Relaxed structures: I4/m Nb4N5(001) on Fm-3m NbN(100)

1 cell of Nb4N5(001) on 5 of NbN(100), with [010] along [01-3]; the film is strained by +1.4% and +1.4% in the plane and −0.4% along its normal. The learned potential PET-MAD placed the film on the substrate, for up to three pairs of terminations. DFT then relaxed up to 6 Å on each side of the interface, with the rest of the substrate held and the rest of the film rigid, and the same atoms of each slab alone.

The strained slab of I4/m Nb4N5(001) alone (30 N and 24 Nb atoms), relaxed in r2SCAN+rVV10:
54
Lattice="3.1143 6.2286 0 -6.2286 3.1143 0 0 0 24" pbc="T T F"
N -0.068 0.053 6.48
N -3.21 3.034 6.658
N 0.065 3.142 6.655
N -3.314 6.308 6.657
N -0.04 6.415 6.658
Nb -1.544 1.636 6.815
Nb -4.713 4.646 6.816
Nb 1.461 4.802 6.815
Nb -1.705 7.814 6.815
N -1.661 1.595 8.784
Nb -0.196 3.23 8.789
Nb -3.119 3.296 8.79
N -1.625 4.724 8.817
N 1.503 4.688 8.784
N -4.754 4.76 8.784
Nb -3.054 6.218 8.79
Nb -0.132 6.153 8.79
N -1.59 7.853 8.783
N -0.067 0.053 10.908
Nb -1.511 1.59 10.88
Nb -4.755 4.614 10.88
Nb 1.506 4.835 10.88
Nb -1.738 7.858 10.879
N -3.196 3.08 10.955
N 0.019 3.151 10.956
N -3.268 6.297 10.956
N -0.053 6.369 10.956
N -1.711 1.615 13.046
N 1.478 4.639 13.045
N -1.624 4.724 13.044
N -4.727 4.815 13.046
N -1.54 7.835 13.045
Nb -0.19 3.19 13.059
Nb -3.157 3.281 13.054
Nb -0.093 6.163 13.057
Nb -3.062 6.26 13.057
N -0.066 0.051 15.157
Nb -1.51 1.537 15.176
N -3.16 3.147 15.197
N -0.046 3.187 15.198
Nb -4.812 4.611 15.178
Nb 1.566 4.834 15.178
N -3.199 6.26 15.197
N -0.084 6.301 15.198
Nb -1.736 7.912 15.18
Nb -0.107 3.089 17.149
Nb -3.243 3.219 17.147
Nb -0.001 6.226 17.145
Nb -3.132 6.353 17.145
N -1.73 1.674 17.344
N 1.429 4.618 17.345
N -4.671 4.824 17.346
N -1.519 7.774 17.343
N -1.621 4.726 17.443
